Relaxed surfaces of Lu2ZrO5 (Cmcm)

Miller indices refer to the conventional cell with roughly a = 4.1 Å, b = 10.9 Å, c = 10.8 Å. A slab's termination, or an adsorbate's site, needn't be the most stable one. Unless it was free, the lattice is the bulk crystal's, which may come from another functional.

A (110) slab (12 Lu, 30 O and 6 Zr atoms), relaxed in r2SCAN:
48
Lattice="5.8331 0 0 0 10.7724 0 0 0 25.0955" pbc="T T F"
O 1.598 0.958 7.652
O 1.598 4.428 7.652
O 2.068 8.079 7.94
Zr 2.57 2.693 8.267
Lu 2.998 6.059 8.26
Lu 2.998 10.1 8.26
O 4.031 1.284 8.589
O 4.031 4.102 8.589
O 5.027 6.65 8.802
O 5.027 9.509 8.802
Lu 0.107 0.696 9.23
Lu 0.107 4.69 9.23
Zr 0.543 8.079 9.335
O 1.285 2.693 9.821
O 1.699 6.225 9.885
O 1.699 9.934 9.885
O 5.826 0.897 11.415
O 5.826 4.489 11.415
O 0.433 8.079 11.525
Zr 1.138 2.693 11.962
Lu 1.576 6.068 12.033
Lu 1.576 10.09 12.033
O 2.493 1.274 12.439
O 2.493 4.112 12.439
O 3.523 6.66 12.657
O 3.523 9.499 12.657
Lu 4.44 0.682 13.063
Lu 4.44 4.704 13.063
Zr 4.879 8.079 13.134
O 5.584 2.693 13.571
O 0.19 6.284 13.68
O 0.19 9.875 13.68
O 4.317 0.839 15.211
O 4.317 4.548 15.211
O 4.732 8.079 15.275
Zr 5.473 2.693 15.761
Lu 0.076 6.082 15.866
Lu 0.076 10.077 15.866
O 0.989 1.263 16.293
O 0.989 4.123 16.293
O 1.985 6.67 16.507
O 1.985 9.489 16.507
Lu 3.019 0.673 16.835
Lu 3.019 4.714 16.835
Zr 3.446 8.079 16.828
O 3.948 2.693 17.156
O 4.418 6.344 17.444
O 4.418 9.815 17.444

A (100) slab (24 Lu, 60 O and 12 Zr atoms), relaxed in r2SCAN:
96
Lattice="10.7724 0 0 0 10.9372 0 0 0 25.3884" pbc="T T F"
O 1.273 0.446 7.531
O 4.113 0.446 7.531
O 6.66 10.491 7.531
O 9.499 10.491 7.531
O 0.99 3.085 7.614
O 4.396 3.085 7.614
O 6.376 7.852 7.614
O 9.782 7.852 7.614
Lu 6.056 1.59 7.657
Lu 10.103 1.59 7.657
O 8.079 2.566 7.702
O 2.693 8.371 7.702
Lu 0.67 9.347 7.657
Lu 4.716 9.347 7.657
Zr 2.693 1.917 7.834
Zr 8.079 9.02 7.834
O 6.206 2.207 9.645
O 9.952 2.207 9.645
Zr 8.079 3.455 9.557
Lu 0.707 3.948 9.595
Lu 4.679 3.948 9.595
O 6.652 4.907 9.575
O 9.506 4.907 9.575
O 1.266 6.03 9.575
O 4.12 6.03 9.575
Lu 6.093 6.989 9.595
Lu 10.065 6.989 9.595
Zr 2.693 7.482 9.557
O 0.82 8.731 9.645
O 4.566 8.731 9.645
O 2.693 2.6 9.739
O 8.079 8.337 9.739
O 8.079 2.759 11.626
O 2.693 8.178 11.626
O 1.276 0.524 11.727
O 4.111 0.524 11.727
Lu 6.064 1.525 11.691
Lu 10.094 1.525 11.691
O 0.898 3.239 11.669
O 4.488 3.239 11.669
O 6.284 7.698 11.669
O 9.874 7.698 11.669
Lu 0.678 9.412 11.691
Lu 4.708 9.412 11.691
O 6.662 10.413 11.727
O 9.497 10.413 11.727
Zr 2.693 1.965 11.773
Zr 8.079 8.972 11.773
Zr 8.079 3.503 13.616
Zr 2.693 7.434 13.616
O 6.284 2.23 13.719
O 9.874 2.23 13.719
Lu 0.678 3.944 13.697
Lu 4.708 3.944 13.697
O 6.662 4.945 13.661
O 9.497 4.945 13.661
O 1.276 5.992 13.661
O 4.111 5.992 13.661
Lu 6.064 6.993 13.697
Lu 10.094 6.993 13.697
O 0.898 8.707 13.719
O 4.488 8.707 13.719
O 2.693 2.71 13.762
O 8.079 8.227 13.762
O 8.079 2.869 15.649
O 2.693 8.068 15.649
O 0.82 3.262 15.743
O 4.566 3.262 15.743
O 6.206 7.675 15.743
O 9.952 7.675 15.743
O 1.266 0.562 15.814
O 4.12 0.562 15.814
Lu 6.093 1.521 15.793
Lu 10.065 1.521 15.793
Zr 2.693 2.013 15.831
Zr 8.079 8.924 15.831
Lu 0.707 9.417 15.793
Lu 4.679 9.417 15.793
O 6.652 10.376 15.814
O 9.506 10.376 15.814
Zr 8.079 3.552 17.555
Zr 2.693 7.385 17.555
O 2.693 2.902 17.686
Lu 0.67 3.878 17.731
Lu 4.716 3.878 17.731
Lu 6.056 7.059 17.731
Lu 10.103 7.059 17.731
O 8.079 8.035 17.686
O 6.376 2.384 17.775
O 9.782 2.384 17.775
O 0.99 8.553 17.775
O 4.396 8.553 17.775
O 6.66 5.022 17.857
O 9.499 5.022 17.857
O 1.273 5.915 17.857
O 4.113 5.915 17.857

A (011) slab (12 Lu, 30 O and 6 Zr atoms), relaxed in r2SCAN:
48
Lattice="4.0594 0 0 0 15.3514 0 0 0 26.6664" pbc="T T F"
O 0 0.228 7.759
O 2.03 2.692 8.058
Zr 2.03 0.762 8.221
Lu 0 13.256 8.332
O 2.03 13.84 8.533
O 0 11.226 8.814
Lu 2.03 4.433 9.223
O 2.03 6.633 9.155
O 0 4.78 9.807
Lu 0 7.11 9.845
O 2.03 0.661 10.184
O 0 13.341 10.481
Zr 0 11.031 10.74
O 0 9.014 10.833
Lu 2.03 13.88 10.874
O 2.03 11.594 11.318
O 2.03 3.983 11.45
O 0 6.514 11.92
Lu 2.03 1.694 12.02
Zr 0 4.499 11.951
O 0 2.339 12.356
O 2.03 14.955 12.704
Lu 0 8.421 12.992
O 0 10.701 13.027
O 2.03 8.78 13.639
Lu 2.03 11.06 13.675
O 0 4.525 13.962
O 2.03 1.791 14.311
Lu 0 2.435 14.647
O 2.03 12.966 14.746
Zr 2.03 14.982 14.715
O 0 0.146 15.216
O 0 7.886 15.349
Lu 0 5.6 15.792
O 2.03 10.467 15.834
Zr 2.03 8.45 15.926
O 2.03 6.14 16.185
O 0 3.468 16.483
Lu 2.03 12.37 16.821
O 2.03 14.701 16.86
Lu 0 15.048 17.443
O 0 12.848 17.512
O 2.03 8.255 17.852
O 0 5.641 18.133
Lu 2.03 6.224 18.334
Zr 0 3.367 18.445
O 0 1.438 18.608
O 2.03 3.902 18.908

A (023) slab (16 Lu, 40 O and 8 Zr atoms), relaxed in r2SCAN:
64
Lattice="4.0594 0 0 2.0297 19.6263 0 0 0 26.9499" pbc="T T F"
O 4.059 6.387 7.659
O 2.03 12.628 8.227
O 4.059 10.147 8.344
O 2.03 3.635 8.447
O 2.03 16.736 8.463
Lu 4.059 4.637 8.599
Zr 2.03 10.731 8.695
Lu 4.059 7.877 9.048
Lu 2.03 14.56 8.992
Lu 4.059 17.317 9.046
Zr 2.03 1.886 9.505
O 2.03 8.58 9.46
O 4.059 15.053 9.493
O 4.059 19.487 9.507
O 4.059 2.308 9.796
O 4.059 5.881 10.326
O 2.03 11.046 10.651
O 4.059 17.169 11.18
O 2.03 14.575 11.271
O 2.03 1.859 11.542
O 4.059 8.372 11.512
Lu 2.03 9.068 11.632
Zr 4.059 15.168 11.675
Lu 4.059 19.165 11.899
Lu 4.059 2.331 12.118
Zr 4.059 6.374 12.243
Lu 2.03 12.401 12.251
O 4.059 0.047 12.415
O 4.059 13.135 12.458
O 4.059 4.365 12.697
O 2.03 6.932 12.729
O 2.03 10.471 13.327
O 4.059 15.615 13.623
O 4.059 19.153 14.221
O 4.059 2.094 14.253
O 4.059 6.413 14.535
O 2.03 12.951 14.492
Zr 4.059 0.085 14.707
Lu 4.059 13.684 14.699
Lu 4.059 4.128 14.832
Lu 2.03 6.921 15.051
Zr 2.03 10.917 15.275
Lu 4.059 17.018 15.318
O 2.03 4.6 15.407
O 2.03 17.714 15.438
O 4.059 11.511 15.679
O 2.03 8.917 15.77
O 4.059 15.04 16.299
O 4.059 0.578 16.624
O 4.059 4.151 17.154
Zr 2.03 4.574 17.445
O 2.03 6.598 17.443
O 2.03 11.033 17.457
O 4.059 17.506 17.49
Lu 2.03 8.768 17.904
Lu 2.03 18.209 17.902
Lu 4.059 11.526 17.958
Zr 4.059 15.355 18.255
Lu 4.059 1.823 18.351
O 2.03 2.824 18.503
O 4.059 9.35 18.487
O 2.03 15.939 18.606
O 4.059 13.458 18.723
O 4.059 0.073 19.291
